Relaxed structures: Fm-3m Cu(110) on I-42d CuAlS2(110)

4 cells of Cu(110) on 1 of CuAlS2(110), with [1-11] along [1-11]; the film is strained by +4.5% and +3.5% in the plane and −2.3% along its normal. The learned potential PET-MAD placed the film on the substrate, for up to three pairs of terminations. DFT then relaxed up to 6 Å on each side of the interface, with the rest of the substrate held and the rest of the film rigid, and the same atoms of each slab alone.

The interface (Al10Cu50S20), relaxed in r2SCAN+rVV10:
80
Lattice="6.4192 0 0 -2.0808 6.0726 0 0 0 43.2" pbc="T T F"
S -0.998 5.329 6.79
S 3.221 2.352 7.163
Cu 2.865 0.174 7.701
Al 5.089 3.421 7.711
Cu -1.885 5.835 8.811
S 0.036 2.184 8.971
Al 2.129 3.019 8.992
S 2.254 5.283 9.063
Cu 5.379 3.022 10.817
Al 3.233 0.011 10.858
S 3.211 2.269 10.858
S -0.983 5.323 10.887
Al 0 0 12.73
Cu 2.169 3.036 12.73
S 2.205 5.333 12.706
S 0.008 2.257 12.755
Cu 3.21 0 14.596
S 3.246 2.297 14.621
Al -1.04 3.036 14.596
S -1.033 5.293 14.571
S 0.036 2.297 16.437
Cu 0 0 16.462
Al 2.169 3.036 16.462
S 2.177 5.293 16.486
Al 3.21 0 18.328
S 3.217 2.257 18.303
Cu -1.04 3.036 18.328
S -1.004 5.333 18.352
S 2.227 5.3 20.137
Al 0.009 0.005 20.206
S 0.01 2.262 20.188
Cu 2.186 3.001 20.229
Cu 3.196 0.033 21.933
Al 5.325 3.052 21.985
S 3.22 2.293 22.145
S -1.029 5.308 22.067
S 0.051 2.291 23.766
S 2.171 5.29 23.79
Al 2.295 3.003 24.144
Cu -1.981 5.975 24.118
Cu 3.046 0.056 25.509
Cu 5.277 3.184 25.513
Cu 1.011 1.536 25.731
Cu 3.198 4.66 25.739
Cu 3.129 2.364 26.63
Cu -1.117 5.391 26.743
Cu 5.234 0.866 26.779
Cu 1.001 3.879 26.792
Cu 3.072 0.121 27.961
Cu 5.226 3.144 27.955
Cu 0.937 1.626 28.081
Cu 3.122 4.67 28.088
Cu 5.193 0.886 29.237
Cu 3.084 2.393 29.208
Cu 0.942 3.924 29.237
Cu -1.158 5.428 29.24
Cu 3.05 0.13 30.442
Cu 5.214 3.162 30.439
Cu 0.925 1.647 30.478
Cu 3.091 4.679 30.48
Cu 5.191 0.889 31.688
Cu 3.066 2.407 31.688
Cu 0.941 3.925 31.688
Cu -1.184 5.444 31.688
Cu 3.046 0.128 32.905
Cu 0.921 1.647 32.905
Cu 5.215 3.165 32.905
Cu 3.09 4.683 32.905
Cu 5.195 0.886 34.099
Cu 3.07 2.404 34.099
Cu 0.945 3.922 34.099
Cu -1.18 5.44 34.099
Cu 3.046 0.123 35.402
Cu 0.921 1.641 35.402
Cu 5.216 3.159 35.402
Cu 3.091 4.677 35.402
Cu 5.191 0.881 36.462
Cu 3.066 2.399 36.462
Cu 0.941 3.917 36.462
Cu -1.183 5.435 36.462

The strained slab of Fm-3m Cu(110) alone (Cu40), relaxed in r2SCAN+rVV10:
40
Lattice="6.4192 0 0 -2.0808 6.0726 0 0 0 24" pbc="T T F"
Cu 3.029 0.14 6.598
Cu 0.904 1.658 6.598
Cu 5.198 3.177 6.598
Cu 3.073 4.695 6.598
Cu 5.177 0.9 7.653
Cu 3.052 2.418 7.653
Cu 0.927 3.936 7.653
Cu -1.198 5.454 7.653
Cu 3.03 0.141 8.958
Cu 0.905 1.659 8.958
Cu 5.199 3.178 8.958
Cu 3.074 4.696 8.958
Cu 5.176 0.901 10.156
Cu 3.051 2.419 10.156
Cu 0.926 3.937 10.156
Cu -1.199 5.455 10.156
Cu 3.028 0.143 11.384
Cu 0.903 1.661 11.384
Cu 5.197 3.179 11.384
Cu 3.072 4.698 11.384
Cu 5.174 0.903 12.608
Cu 3.049 2.421 12.608
Cu 0.924 3.939 12.608
Cu -1.201 5.457 12.608
Cu 3.029 0.142 13.825
Cu 0.904 1.661 13.825
Cu 5.198 3.179 13.825
Cu 3.073 4.697 13.825
Cu 5.178 0.9 15.019
Cu 3.053 2.418 15.019
Cu 0.928 3.936 15.019
Cu -1.197 5.454 15.019
Cu 3.029 0.137 16.322
Cu 0.904 1.655 16.322
Cu 5.199 3.173 16.322
Cu 3.073 4.691 16.322
Cu 5.174 0.895 17.382
Cu 3.049 2.413 17.382
Cu 0.924 3.931 17.382
Cu -1.201 5.449 17.382
